Relaxed point defects in NaNi3O6 (C2/m)

Each is one defect in a periodic cell, named by the atoms that it adds and removes. Nearby atoms may have rearranged, and its site needn't be the most stable one. Unless it was free, the lattice is the bulk crystal's, which may come from another functional.

One O vacancy (Na9Ni27O53, net moment 7 μB), relaxed in r2SCAN+U:
89
Lattice="-1.777 8.2981 5.6268 3.1366 -8.2981 5.6336 5.5934 20.7454 5.6369" pbc="T T T"
O 0.78 4.137 2.616
O 0.666 1.35 2.672
Ni 1.467 -2.784 3.62
Ni 1.513 -0.011 3.583
Ni 1.459 2.765 3.637
Ni 1.447 5.519 3.642
Ni 1.452 8.292 3.65
O 2.135 -4.164 4.636
O 2.287 -1.386 4.587
O 2.28 1.358 4.599
O -0.157 2.754 4.559
O -0.178 5.524 4.574
O 2.288 6.902 4.605
O -0.329 8.297 4.646
O 2.301 9.676 4.597
O 2.159 12.44 4.645
O 2.12 4.142 4.662
Na 0.546 4.138 6.43
Na 2.999 16.55 6.444
Na 5.479 20.745 6.433
Na 3.068 -0.009 6.47
Na 3.041 8.283 6.451
Na 0.579 12.424 6.45
Na 5.19 12.449 6.461
O 1.454 0.003 8.236
O 6.371 16.592 8.238
O 3.97 20.738 8.23
O 3.749 -1.387 8.321
O 3.755 1.377 8.319
O 1.293 2.759 8.299
O 3.925 4.14 8.252
O 1.315 5.521 8.31
O 3.751 6.907 8.325
O 1.458 8.29 8.261
O 3.742 9.671 8.337
O 1.309 11.058 8.334
O 6.179 11.066 8.312
O 3.879 12.429 8.288
O 1.284 13.814 8.328
O 6.186 13.818 8.305
O 3.726 15.167 8.31
O 1.432 16.569 8.263
O 3.692 17.863 8.252
O 6.26 19.379 8.3
Ni 4.58 16.571 9.241
Ni 4.623 19.322 9.187
Ni 2.166 20.737 9.232
Ni 4.62 22.154 9.189
Ni 4.576 24.905 9.237
Ni 2.126 -1.376 9.257
Ni 2.135 1.375 9.258
Ni 4.605 2.762 9.269
Ni 2.145 4.138 9.259
Ni 4.608 5.516 9.268
Ni 2.147 6.903 9.275
Ni 4.594 8.288 9.284
Ni 2.14 9.667 9.289
Ni 7.038 9.683 9.264
Ni 4.585 11.059 9.291
Ni 2.127 12.436 9.299
Ni 7.039 12.446 9.256
Ni 4.581 13.813 9.28
Ni 2.124 15.198 9.277
Ni 7.046 15.21 9.255
Ni 2.141 17.95 9.254
O 2.981 2.762 10.214
O 2.989 5.521 10.221
O 5.442 6.901 10.224
O 5.436 9.676 10.234
O 7.882 11.071 10.211
O 2.97 13.818 10.242
O 7.886 13.827 10.208
O 5.431 15.21 10.207
O 5.447 17.976 10.188
O 3.023 19.36 10.184
O 3.019 22.118 10.179
O 2.819 8.282 10.299
O 2.975 11.042 10.252
O 5.274 12.437 10.296
O 2.819 16.576 10.279
O 2.815 24.904 10.265
Na 3.721 12.429 12.096
Na 6.117 16.632 12.057
O 4.438 11.046 13.938
O 4.436 13.828 13.933
O 6.829 15.314 13.878
O 4.564 16.605 13.884
O 6.865 18.008 13.926
Ni 5.277 15.226 14.878
